Relaxed structures from a DFT study of these cases:
- Ge2H6 adsorbed on amorphous Si2N2O with 1.7 NH2, 3.4 OH and 3.4 NH per nm²
- the reaction Ge2H6 → Ge2H5* + H* (with the H going to the surface's N or O, opening one of the surface's Si-N bonds) on amorphous Si2N2O with 1.7 NH2, 3.4 OH and 3.4 NH per nm²
- the reaction O-H* + Ge2H6 → O-GeH2(GeH3)* + H2 on amorphous Si2N2O with 1.7 NH2, 3.4 OH and 3.4 NH per nm²
- the reaction N-H* + Ge2H6 → N-GeH3* + GeH4 on amorphous Si2N2O with 1.7 NH2, 3.4 OH and 3.4 NH per nm²
- the reaction O-H* + Ge2H6 → O-GeH3* + GeH4 on amorphous Si2N2O with 1.7 NH2, 3.4 OH and 3.4 NH per nm²
- the reaction N-H* + Ge2H6 → N-GeH2(GeH3)* + H2 on amorphous Si2N2O with 1.7 NH2, 3.4 OH and 3.4 NH per nm²

They can include metastable forms and reference structures, such as a clean host or a free molecule. Learned potentials proposed many of the starting structures, and made any amorphous part.

A slab (Ge2H30N38O18Si35), relaxed in r2SCAN+rVV10 with the first 43 atoms held:
123
Lattice="10.922 0 0 0.0679 10.7905 0 0 0 30" pbc="T T F"
H 0.708 9.594 6
H 10.115 7.177 6.79
N 0.896 10.101 6.853
H 7.608 5.787 6.981
H 4.85 7.588 7.139
H 3.106 3.447 7.18
H 0.412 4.178 7.15
H 6.426 8.573 7.28
H 3.903 5.499 7.486
H 7.761 3.693 7.649
O 9.733 1.228 7.785
H 4.053 0.94 7.923
N 7.094 8.241 7.956
Si 10.594 10.637 7.956
N 2.712 3.195 8.079
Si 4.576 6.609 8.206
Si 7.427 6.565 8.23
Si 10.137 7.73 8.165
N 9.49 9.339 8.226
N 7.232 0.273 8.261
Si 1.631 9.395 8.302
H 3.095 9.39 8.338
N 7.762 3.068 8.436
Si 1.142 3.917 8.402
H 6.286 0.528 8.525
Si 8.35 1.5 8.583
N 0.922 7.84 8.628
Si 3.59 1.934 8.909
Si 7.85 9.495 8.861
N 6.018 6.035 9.082
N 8.939 6.819 9.06
N 0.775 10.541 9.269
N 3.588 7.161 9.469
O 0.424 2.97 9.571
N 1.164 5.246 9.554
Si 1.85 6.815 9.665
O 4.874 2.335 9.835
O 2.588 1.441 10.069
Si 8.107 3.356 10.133
N 8.503 1.684 10.304
N 9.365 4.446 10.44
Si 9.002 6.091 10.548
Si 0.161 4.258 10.594
Si 1.457 0.44 10.608
N 7.653 9.661 10.611
Si 6.164 5.468 10.73
N 6.687 3.829 10.953
Si 3.831 7.175 11.186
Si 7.767 0.539 11.259
Si 5.567 2.568 11.289
O 10.336 6.61 11.29
N 2.101 7.255 11.346
O 2.448 10.034 11.268
N 7.524 6.309 11.394
O 4.798 5.893 11.5
N 0.434 1.041 11.888
N 6.268 1.114 11.977
O 4.385 8.377 12.133
Si 1.803 8.78 12.065
N 0.132 9.109 12.074
O 4.592 3.365 12.291
N 0.424 4.021 12.32
Si 7.96 9.208 12.317
N 8.797 10.727 12.539
Si 10.425 7.639 12.553
Si 10.466 10.615 12.684
Si 0.835 2.422 12.867
Si 8.013 6.41 13.037
N 8.826 7.916 12.975
N 2.453 2.234 13.333
Si 5.916 0.174 13.449
N 6.626 9.329 13.404
Si 3.688 3.372 13.604
Si 3.977 8.976 13.649
Si 10.749 5.072 13.715
N 0.366 6.741 13.703
N 2.304 8.679 13.716
N 8.989 5.15 13.757
N 4.304 10.68 13.751
O 3.202 4.822 14.114
O 10.899 2.151 14.258
N 6.884 6.452 14.304
O 10.719 10.474 14.314
Si 3.246 1.128 14.416
O 6.593 0.965 14.729
Si 6.439 8.091 14.689
O 6.811 3.688 14.805
Si 1.374 7.672 14.778
N 4.385 2.412 14.872
N 4.767 8.191 14.93
Si 7.702 5.043 14.983
N 0.631 4.564 15.143
Si 0.333 0.885 15.228
Si 6.036 2.366 15.367
H 4.237 7.433 15.357
N 2.015 0.678 15.517
Si 2.261 5.012 15.467
H 10.782 9.087 15.526
H 0.338 3.698 15.566
N 2.358 6.682 15.782
O 0.507 8.478 15.905
O 7.359 8.485 15.991
H 7.388 9.428 16.183
H 2.283 10.743 16.2
H 3.371 3.395 16.474
N 8.108 5.195 16.616
H 9.547 1.04 16.65
O 10.508 1 16.661
O 2.828 4.157 16.726
H 2.2 6.916 16.756
H 8.596 6.027 16.915
N 6.365 2.316 17.041
H 8.414 4.384 17.132
H 5.184 10.296 17.143
H 5.31 6.395 17.215
H 2.966 9.283 17.512
H 5.99 1.555 17.59
H 6.277 3.184 17.553
Ge 4.373 9.417 18.095
Ge 5.36 7.26 18.463
H 6.798 7.415 18.933
H 4.247 10.172 19.42
H 4.556 6.569 19.563

A slab (Ge2H30N38O18Si35), relaxed in r2SCAN+rVV10 with the first 43 atoms held:
123
Lattice="10.922 0 0 0.0679 10.7905 0 0 0 30" pbc="T T F"
H 0.708 9.594 6
H 10.115 7.177 6.79
N 0.896 10.101 6.853
H 7.608 5.787 6.981
H 4.85 7.588 7.139
H 3.106 3.447 7.18
H 0.412 4.178 7.15
H 6.426 8.573 7.28
H 3.903 5.499 7.486
H 7.761 3.693 7.649
O 9.733 1.228 7.785
H 4.053 0.94 7.923
N 7.094 8.241 7.956
Si 10.594 10.637 7.956
N 2.712 3.195 8.079
Si 4.576 6.609 8.206
Si 7.427 6.565 8.23
Si 10.137 7.73 8.165
N 9.49 9.339 8.226
N 7.232 0.273 8.261
Si 1.631 9.395 8.302
H 3.095 9.39 8.338
N 7.762 3.068 8.436
Si 1.142 3.917 8.402
H 6.286 0.528 8.525
Si 8.35 1.5 8.583
N 0.922 7.84 8.628
Si 3.59 1.934 8.909
Si 7.85 9.495 8.861
N 6.018 6.035 9.082
N 8.939 6.819 9.06
N 0.775 10.541 9.269
N 3.588 7.161 9.469
O 0.424 2.97 9.571
N 1.164 5.246 9.554
Si 1.85 6.815 9.665
O 4.874 2.335 9.835
O 2.588 1.441 10.069
Si 8.107 3.356 10.133
N 8.503 1.684 10.304
N 9.365 4.446 10.44
Si 9.002 6.091 10.548
Si 0.161 4.258 10.594
Si 1.457 0.441 10.608
N 7.651 9.658 10.615
Si 6.161 5.466 10.728
N 6.686 3.828 10.954
Si 3.834 7.181 11.187
Si 7.764 0.537 11.256
Si 5.566 2.565 11.291
O 10.336 6.607 11.29
N 2.103 7.258 11.347
O 2.449 10.037 11.271
N 7.522 6.31 11.384
O 4.796 5.895 11.499
N 0.431 1.042 11.885
N 6.266 1.109 11.973
O 4.39 8.383 12.135
Si 1.803 8.782 12.066
N 0.132 9.109 12.071
O 4.597 3.364 12.301
N 0.423 4.018 12.321
Si 7.956 9.214 12.331
N 8.797 10.732 12.537
Si 10.422 7.641 12.55
Si 10.465 10.615 12.68
Si 0.834 2.416 12.868
Si 7.999 6.413 13.025
N 8.823 7.914 12.974
N 2.452 2.23 13.33
N 6.639 9.344 13.441
Si 5.929 0.192 13.469
Si 3.679 3.376 13.604
Si 10.748 5.073 13.703
N 8.984 5.153 13.746
N 0.365 6.741 13.698
N 2.307 8.683 13.717
Si 3.984 8.985 13.654
N 4.315 10.69 13.77
O 3.173 4.823 14.106
O 10.902 2.149 14.263
N 6.868 6.446 14.281
O 10.725 10.471 14.307
Si 3.244 1.133 14.426
O 6.608 1.041 14.702
Si 6.441 8.088 14.712
Si 1.372 7.676 14.773
N 4.362 2.432 14.891
O 6.738 3.771 14.944
N 4.766 8.196 14.935
Si 7.726 5.063 14.984
Si 0.329 0.879 15.233
N 0.6 4.576 15.155
Si 6.007 2.382 15.407
H 4.236 7.434 15.353
N 2.012 0.683 15.525
H 0.33 3.681 15.533
Si 2.242 5.012 15.466
H 10.786 9.104 15.503
N 2.344 6.68 15.783
O 0.484 8.471 15.891
O 7.307 8.479 16.047
H 2.283 10.761 16.22
H 3.338 3.379 16.446
H 7.829 7.752 16.408
N 8.361 5.314 16.54
H 9.355 5.492 16.606
H 9.542 0.892 16.659
O 10.5 0.969 16.661
O 2.812 4.148 16.717
H 2.189 6.921 16.756
N 6.29 2.22 17.081
H 5.33 6.274 17.109
H 5.186 10.166 17.218
H 8.05 4.744 17.312
H 6.15 1.309 17.493
H 2.932 9.187 17.523
H 5.948 2.934 17.708
Ge 4.34 9.271 18.112
Ge 5.282 7.083 18.402
H 6.696 7.193 18.961
H 4.427 6.308 19.404
H 4.214 9.932 19.487

A slab (Ge2H30N38O18Si35), relaxed in r2SCAN+rVV10 with the first 43 atoms held:
123
Lattice="10.922 0 0 0.0679 10.7905 0 0 0 30" pbc="T T F"
H 0.708 9.594 6
H 10.115 7.177 6.79
N 0.896 10.101 6.853
H 7.608 5.787 6.981
H 4.85 7.588 7.139
H 3.106 3.447 7.18
H 0.412 4.178 7.15
H 6.426 8.573 7.28
H 3.903 5.499 7.486
H 7.761 3.693 7.649
O 9.733 1.228 7.785
H 4.053 0.94 7.923
N 7.094 8.241 7.956
Si 10.594 10.637 7.956
N 2.712 3.195 8.079
Si 4.576 6.609 8.206
Si 7.427 6.565 8.23
Si 10.137 7.73 8.165
N 9.49 9.339 8.226
N 7.232 0.273 8.261
Si 1.631 9.395 8.302
H 3.095 9.39 8.338
N 7.762 3.068 8.436
Si 1.142 3.917 8.402
H 6.286 0.528 8.525
Si 8.35 1.5 8.583
N 0.922 7.84 8.628
Si 3.59 1.934 8.909
Si 7.85 9.495 8.861
N 6.018 6.035 9.082
N 8.939 6.819 9.06
N 0.775 10.541 9.269
N 3.588 7.161 9.469
O 0.424 2.97 9.571
N 1.164 5.246 9.554
Si 1.85 6.815 9.665
O 4.874 2.335 9.835
O 2.588 1.441 10.069
Si 8.107 3.356 10.133
N 8.503 1.684 10.304
N 9.365 4.446 10.44
Si 9.002 6.091 10.548
Si 0.161 4.258 10.594
Si 1.458 0.44 10.608
N 7.651 9.656 10.613
Si 6.161 5.465 10.728
N 6.686 3.828 10.954
Si 3.834 7.177 11.189
Si 7.764 0.536 11.253
Si 5.567 2.565 11.29
O 10.336 6.607 11.291
N 2.102 7.256 11.347
O 2.45 10.034 11.27
N 7.522 6.309 11.385
O 4.795 5.891 11.498
N 0.433 1.04 11.887
N 6.265 1.107 11.965
O 4.39 8.374 12.144
Si 1.806 8.781 12.069
N 0.134 9.108 12.075
O 4.601 3.361 12.304
N 0.421 4.018 12.322
Si 7.956 9.212 12.327
N 8.797 10.729 12.534
Si 10.421 7.641 12.552
Si 10.464 10.614 12.681
Si 0.834 2.416 12.868
Si 7.997 6.413 13.027
N 8.822 7.913 12.973
N 2.453 2.232 13.331
N 6.634 9.341 13.431
Si 5.928 0.189 13.458
Si 3.682 3.375 13.606
Si 10.745 5.072 13.705
N 0.362 6.74 13.701
N 2.309 8.68 13.72
Si 3.986 8.984 13.661
N 8.981 5.153 13.751
N 4.313 10.692 13.76
O 3.175 4.822 14.108
O 10.904 2.148 14.264
N 6.866 6.449 14.284
O 10.716 10.472 14.31
Si 3.245 1.132 14.422
O 6.613 1.038 14.686
Si 6.444 8.096 14.712
Si 1.372 7.672 14.776
N 4.364 2.429 14.893
O 6.738 3.765 14.948
Si 7.72 5.063 14.987
N 4.773 8.219 14.955
Si 0.329 0.876 15.233
N 0.598 4.575 15.156
Si 6.011 2.372 15.404
H 4.244 7.47 15.397
N 2.013 0.675 15.521
H 0.329 3.681 15.535
Si 2.241 5.01 15.466
H 10.787 9.102 15.509
N 2.344 6.677 15.785
O 0.49 8.473 15.896
O 7.338 8.496 16.024
H 2.282 10.751 16.211
H 3.342 3.371 16.428
H 7.872 7.775 16.379
N 8.347 5.304 16.551
H 9.338 5.5 16.62
H 9.546 0.89 16.664
O 10.505 0.969 16.664
O 2.804 4.13 16.71
H 5.331 5.996 16.8
H 2.197 6.915 16.76
N 6.299 2.178 17.072
H 8.057 4.69 17.298
H 6.21 1.252 17.464
H 5.97 2.87 17.729
Ge 5.205 6.203 18.305
H 5.727 9.425 18.443
H 3.727 6.263 18.672
H 7.813 8.131 18.87
H 5.8 4.966 18.983
Ge 6.309 8.181 19.1
H 6.062 8.273 20.606

A slab (Ge2H30N38O18Si35), relaxed in r2SCAN+rVV10 with the first 43 atoms held:
123
Lattice="10.922 0 0 0.0679 10.7905 0 0 0 30" pbc="T T F"
H 0.708 9.594 6
H 10.115 7.177 6.79
N 0.896 10.101 6.853
H 7.608 5.787 6.981
H 4.85 7.588 7.139
H 3.106 3.447 7.18
H 0.412 4.178 7.15
H 6.426 8.573 7.28
H 3.903 5.499 7.486
H 7.761 3.693 7.649
O 9.733 1.228 7.785
H 4.053 0.94 7.923
N 7.094 8.241 7.956
Si 10.594 10.637 7.956
N 2.712 3.195 8.079
Si 4.576 6.609 8.206
Si 7.427 6.565 8.23
Si 10.137 7.73 8.165
N 9.49 9.339 8.226
N 7.232 0.273 8.261
Si 1.631 9.395 8.302
H 3.095 9.39 8.338
N 7.762 3.068 8.436
Si 1.142 3.917 8.402
H 6.286 0.528 8.525
Si 8.35 1.5 8.583
N 0.922 7.84 8.628
Si 3.59 1.934 8.909
Si 7.85 9.495 8.861
N 6.018 6.035 9.082
N 8.939 6.819 9.06
N 0.775 10.541 9.269
N 3.588 7.161 9.469
O 0.424 2.97 9.571
N 1.164 5.246 9.554
Si 1.85 6.815 9.665
O 4.874 2.335 9.835
O 2.588 1.441 10.069
Si 8.107 3.356 10.133
N 8.503 1.684 10.304
N 9.365 4.446 10.44
Si 9.002 6.091 10.548
Si 0.161 4.258 10.594
Si 1.458 0.439 10.609
N 7.653 9.66 10.61
Si 6.163 5.467 10.73
N 6.687 3.829 10.953
Si 3.831 7.172 11.188
Si 7.768 0.538 11.257
Si 5.567 2.568 11.289
O 10.336 6.609 11.29
N 2.101 7.254 11.347
O 2.45 10.032 11.268
N 7.523 6.309 11.393
O 4.796 5.889 11.498
N 0.435 1.04 11.89
N 6.268 1.112 11.972
O 4.386 8.369 12.141
Si 1.804 8.779 12.067
N 0.134 9.109 12.077
O 4.595 3.362 12.295
N 0.422 4.021 12.32
Si 7.959 9.207 12.315
N 8.797 10.726 12.537
Si 10.424 7.639 12.554
Si 10.465 10.614 12.685
Si 0.834 2.421 12.868
Si 8.01 6.409 13.036
N 8.825 7.915 12.973
N 2.453 2.235 13.335
Si 5.916 0.174 13.443
N 6.624 9.329 13.401
Si 3.688 3.373 13.606
Si 10.746 5.071 13.715
N 0.363 6.741 13.705
N 2.306 8.677 13.719
Si 3.98 8.976 13.655
N 4.304 10.682 13.744
N 8.985 5.15 13.756
O 3.2 4.821 14.115
O 10.901 2.149 14.26
N 6.881 6.452 14.303
O 10.713 10.473 14.316
Si 3.245 1.127 14.412
O 6.596 0.969 14.719
Si 6.442 8.094 14.691
O 6.798 3.698 14.836
Si 1.373 7.67 14.78
N 4.382 2.412 14.876
N 4.774 8.215 14.95
Si 7.705 5.047 14.989
N 0.626 4.564 15.142
Si 0.334 0.882 15.229
Si 6.034 2.36 15.372
H 4.245 7.468 15.396
N 2.017 0.667 15.513
Si 2.256 5.01 15.467
H 10.779 9.084 15.53
H 0.33 3.703 15.571
N 2.355 6.679 15.782
O 0.511 8.481 15.907
O 7.391 8.477 15.974
H 7.402 9.411 16.201
H 2.278 10.717 16.18
H 3.363 3.385 16.459
N 8.146 5.194 16.614
H 9.555 1.046 16.659
O 10.515 0.998 16.664
O 2.816 4.142 16.721
H 5.235 6.014 16.771
H 2.215 6.914 16.759
H 8.729 5.97 16.893
N 6.362 2.263 17.045
H 8.351 4.364 17.149
H 6.062 1.444 17.554
H 6.197 3.088 17.607
Ge 5.202 6.169 18.281
H 6.2 9.271 18.551
H 3.767 6.467 18.718
H 8.099 7.691 18.78
H 5.603 4.835 18.911
Ge 6.63 7.913 19.105
H 6.479 7.978 20.625

A slab (Ge2H30N38O18Si35), relaxed in r2SCAN+rVV10 with the first 43 atoms held:
123
Lattice="10.922 0 0 0.0679 10.7905 0 0 0 30" pbc="T T F"
H 0.708 9.594 6
H 10.115 7.177 6.79
N 0.896 10.101 6.853
H 7.608 5.787 6.981
H 4.85 7.588 7.139
H 3.106 3.447 7.18
H 0.412 4.178 7.15
H 6.426 8.573 7.28
H 3.903 5.499 7.486
H 7.761 3.693 7.649
O 9.733 1.228 7.785
H 4.053 0.94 7.923
N 7.094 8.241 7.956
Si 10.594 10.637 7.956
N 2.712 3.195 8.079
Si 4.576 6.609 8.206
Si 7.427 6.565 8.23
Si 10.137 7.73 8.165
N 9.49 9.339 8.226
N 7.232 0.273 8.261
Si 1.631 9.395 8.302
H 3.095 9.39 8.338
N 7.762 3.068 8.436
Si 1.142 3.917 8.402
H 6.286 0.528 8.525
Si 8.35 1.5 8.583
N 0.922 7.84 8.628
Si 3.59 1.934 8.909
Si 7.85 9.495 8.861
N 6.018 6.035 9.082
N 8.939 6.819 9.06
N 0.775 10.541 9.269
N 3.588 7.161 9.469
O 0.424 2.97 9.571
N 1.164 5.246 9.554
Si 1.85 6.815 9.665
O 4.874 2.335 9.835
O 2.588 1.441 10.069
Si 8.107 3.356 10.133
N 8.503 1.684 10.304
N 9.365 4.446 10.44
Si 9.002 6.091 10.548
Si 0.161 4.258 10.594
Si 1.457 0.441 10.607
N 7.651 9.658 10.615
Si 6.161 5.466 10.729
N 6.686 3.828 10.954
Si 3.834 7.18 11.187
Si 7.764 0.537 11.256
Si 5.566 2.565 11.291
O 10.337 6.608 11.289
N 2.103 7.258 11.347
O 2.449 10.037 11.271
N 7.522 6.31 11.386
O 4.797 5.895 11.5
N 0.431 1.042 11.884
N 6.266 1.109 11.973
O 4.39 8.382 12.135
Si 1.804 8.782 12.066
N 0.133 9.109 12.072
O 4.599 3.363 12.303
N 0.425 4.019 12.32
Si 7.957 9.214 12.33
Si 10.423 7.641 12.55
N 8.797 10.732 12.537
Si 10.465 10.615 12.679
Si 0.834 2.416 12.867
Si 8.001 6.414 13.027
N 8.824 7.915 12.974
N 2.452 2.229 13.331
N 6.639 9.342 13.439
Si 5.929 0.191 13.468
Si 3.679 3.375 13.605
Si 10.75 5.072 13.702
N 8.986 5.152 13.744
N 0.365 6.741 13.698
N 2.307 8.683 13.717
Si 3.984 8.984 13.654
N 4.314 10.689 13.77
O 3.174 4.822 14.107
O 10.901 2.15 14.261
N 6.876 6.449 14.288
O 10.726 10.472 14.306
Si 3.244 1.132 14.427
O 6.608 1.038 14.702
Si 6.441 8.09 14.713
Si 1.372 7.675 14.773
N 4.362 2.43 14.893
O 6.735 3.768 14.929
N 4.766 8.193 14.934
Si 7.728 5.057 14.982
Si 0.328 0.881 15.232
N 0.601 4.575 15.154
Si 6.008 2.382 15.403
H 4.238 7.431 15.352
N 2.01 0.684 15.526
H 0.328 3.684 15.538
Si 2.242 5.013 15.467
H 10.789 9.108 15.5
N 2.344 6.681 15.783
O 0.483 8.472 15.89
O 7.303 8.494 16.047
H 2.281 10.765 16.223
H 3.337 3.379 16.448
H 7.829 7.774 16.417
N 8.361 5.277 16.542
H 9.349 5.485 16.613
H 9.537 0.911 16.654
O 10.497 0.973 16.659
O 2.812 4.15 16.719
H 2.196 6.923 16.757
N 6.3 2.227 17.077
H 5.328 6.305 17.157
H 5.151 10.199 17.177
H 8.07 4.669 17.292
H 6.172 1.313 17.489
H 2.919 9.19 17.542
H 5.948 2.935 17.705
Ge 4.335 9.314 18.108
Ge 5.319 7.148 18.428
H 6.75 7.293 18.933
H 4.512 6.393 19.483
H 4.219 10.011 19.465

A slab (Ge2H30N38O18Si35), relaxed in r2SCAN+rVV10 with the first 43 atoms held:
123
Lattice="10.922 0 0 0.0679 10.7905 0 0 0 30" pbc="T T F"
H 0.708 9.594 6
H 10.115 7.177 6.79
N 0.896 10.101 6.853
H 7.608 5.787 6.981
H 4.85 7.588 7.139
H 3.106 3.447 7.18
H 0.412 4.178 7.15
H 6.426 8.573 7.28
H 3.903 5.499 7.486
H 7.761 3.693 7.649
O 9.733 1.228 7.785
H 4.053 0.94 7.923
N 7.094 8.241 7.956
Si 10.594 10.637 7.956
N 2.712 3.195 8.079
Si 4.576 6.609 8.206
Si 7.427 6.565 8.23
Si 10.137 7.73 8.165
N 9.49 9.339 8.226
N 7.232 0.273 8.261
Si 1.631 9.395 8.302
H 3.095 9.39 8.338
N 7.762 3.068 8.436
Si 1.142 3.917 8.402
H 6.286 0.528 8.525
Si 8.35 1.5 8.583
N 0.922 7.84 8.628
Si 3.59 1.934 8.909
Si 7.85 9.495 8.861
N 6.018 6.035 9.082
N 8.939 6.819 9.06
N 0.775 10.541 9.269
N 3.588 7.161 9.469
O 0.424 2.97 9.571
N 1.164 5.246 9.554
Si 1.85 6.815 9.665
O 4.874 2.335 9.835
O 2.588 1.441 10.069
Si 8.107 3.356 10.133
N 8.503 1.684 10.304
N 9.365 4.446 10.44
Si 9.002 6.091 10.548
Si 0.161 4.258 10.594
Si 1.457 0.441 10.607
N 7.649 9.657 10.614
Si 6.16 5.465 10.727
N 6.685 3.828 10.954
Si 3.834 7.18 11.187
Si 7.761 0.537 11.254
Si 5.565 2.565 11.293
O 10.335 6.605 11.293
N 2.103 7.257 11.347
O 2.448 10.036 11.27
N 7.522 6.308 11.382
O 4.795 5.893 11.498
N 0.431 1.043 11.885
N 6.264 1.107 11.968
O 4.391 8.382 12.134
Si 1.802 8.782 12.064
N 0.13 9.108 12.066
O 4.602 3.362 12.313
N 0.423 4.018 12.324
Si 7.954 9.214 12.33
N 8.796 10.732 12.534
Si 10.419 7.642 12.551
Si 10.463 10.614 12.672
Si 0.835 2.415 12.871
Si 7.996 6.41 13.022
N 8.819 7.913 12.974
N 2.453 2.23 13.333
N 6.637 9.345 13.44
Si 5.93 0.196 13.47
Si 3.68 3.373 13.615
Si 10.753 5.078 13.704
N 0.366 6.746 13.698
N 2.308 8.686 13.715
Si 3.985 8.987 13.652
N 8.991 5.161 13.753
N 4.315 10.692 13.768
O 3.18 4.819 14.124
O 10.908 2.144 14.271
N 6.851 6.434 14.266
O 10.723 10.464 14.298
Si 3.244 1.132 14.427
O 6.604 1.055 14.695
Si 6.44 8.083 14.706
Si 1.374 7.68 14.772
N 4.361 2.427 14.899
N 4.767 8.199 14.935
O 6.814 3.738 14.955
Si 7.735 5.077 14.986
Si 0.331 0.864 15.229
N 0.599 4.579 15.159
Si 5.999 2.396 15.413
H 4.236 7.437 15.352
N 2.012 0.675 15.525
H 0.342 3.671 15.515
Si 2.241 5.015 15.478
H 10.779 9.097 15.497
N 2.343 6.686 15.782
O 0.486 8.477 15.89
O 7.322 8.45 16.036
H 2.284 10.749 16.214
H 7.869 7.717 16.352
H 3.422 3.469 16.541
N 8.375 5.406 16.528
H 9.552 0.678 16.633
H 9.381 5.452 16.625
O 10.481 0.926 16.651
O 2.778 4.162 16.746
H 2.193 6.929 16.756
N 6.105 2.365 17.113
H 5.336 6.257 17.063
H 5.254 10.158 17.249
H 7.925 5.11 17.379
H 6.982 2.609 17.548
H 2.975 9.207 17.496
H 5.669 1.61 17.622
Ge 4.377 9.255 18.105
Ge 5.26 7.039 18.37
H 6.661 7.11 18.971
H 4.363 6.263 19.33
H 4.237 9.886 19.493

A slab (H24N38O18Si35), relaxed in r2SCAN+rVV10 with the first 43 atoms held:
115
Lattice="10.922 0 0 0.0679 10.7905 0 0 0 30" pbc="T T F"
H 0.708 9.594 6
H 10.115 7.177 6.79
N 0.896 10.101 6.853
H 7.608 5.787 6.981
H 4.85 7.588 7.139
H 3.106 3.447 7.18
H 0.412 4.178 7.15
H 6.426 8.573 7.28
H 3.903 5.499 7.486
H 7.761 3.693 7.649
O 9.733 1.228 7.785
H 4.053 0.94 7.923
N 7.094 8.241 7.956
Si 10.594 10.637 7.956
N 2.712 3.195 8.079
Si 4.576 6.609 8.206
Si 7.427 6.565 8.23
Si 10.137 7.73 8.165
N 9.49 9.339 8.226
N 7.232 0.273 8.261
Si 1.631 9.395 8.302
H 3.095 9.39 8.338
N 7.762 3.068 8.436
Si 1.142 3.917 8.402
H 6.286 0.528 8.525
Si 8.35 1.5 8.583
N 0.922 7.84 8.628
Si 3.59 1.934 8.909
Si 7.85 9.495 8.861
N 6.018 6.035 9.082
N 8.939 6.819 9.06
N 0.775 10.541 9.269
N 3.588 7.161 9.469
O 0.424 2.97 9.571
N 1.164 5.246 9.554
Si 1.85 6.815 9.665
O 4.874 2.335 9.835
O 2.588 1.441 10.069
Si 8.107 3.356 10.133
N 8.503 1.684 10.304
N 9.365 4.446 10.44
Si 9.002 6.091 10.548
Si 0.161 4.258 10.594
Si 1.458 0.439 10.609
N 7.653 9.66 10.61
Si 6.164 5.467 10.729
N 6.687 3.829 10.953
Si 3.831 7.171 11.188
Si 7.767 0.538 11.257
Si 5.567 2.568 11.288
O 10.336 6.609 11.291
N 2.1 7.254 11.347
O 2.449 10.032 11.268
N 7.524 6.309 11.392
O 4.795 5.888 11.497
N 0.434 1.04 11.889
N 6.268 1.113 11.973
O 4.386 8.366 12.143
Si 1.804 8.779 12.067
N 0.134 9.108 12.077
O 4.592 3.364 12.291
N 0.419 4.022 12.322
Si 7.958 9.207 12.315
N 8.796 10.726 12.537
Si 10.424 7.639 12.555
Si 10.465 10.613 12.684
Si 0.832 2.422 12.867
Si 8.008 6.411 13.035
N 8.824 7.916 12.974
N 2.45 2.236 13.332
Si 5.913 0.172 13.442
N 6.624 9.329 13.401
Si 3.686 3.373 13.601
Si 10.742 5.073 13.719
N 0.362 6.742 13.707
N 2.306 8.676 13.719
Si 3.979 8.973 13.657
N 4.301 10.681 13.741
N 8.981 5.155 13.765
O 3.198 4.822 14.11
O 10.9 2.148 14.261
N 6.867 6.455 14.291
O 10.713 10.472 14.315
Si 3.245 1.127 14.407
O 6.589 0.962 14.723
Si 6.441 8.097 14.692
O 6.814 3.684 14.801
Si 1.374 7.67 14.781
N 4.383 2.411 14.869
Si 7.682 5.054 14.983
N 4.774 8.218 14.955
N 0.626 4.563 15.145
Si 0.335 0.881 15.227
Si 6.036 2.364 15.359
H 4.247 7.474 15.41
N 2.018 0.666 15.511
Si 2.258 5.011 15.465
H 10.782 9.083 15.531
H 0.34 3.693 15.562
N 2.358 6.679 15.783
O 0.517 8.484 15.909
O 7.391 8.468 15.978
H 7.415 9.402 16.201
H 2.279 10.709 16.168
H 3.376 3.392 16.457
N 8.041 5.242 16.625
H 9.553 1.044 16.652
O 10.514 0.997 16.662
O 2.826 4.147 16.717
H 2.205 6.911 16.759
H 8.447 6.12 16.916
N 6.367 2.304 17.033
H 8.426 4.47 17.147
H 6.297 3.171 17.549
H 5.997 1.545 17.586
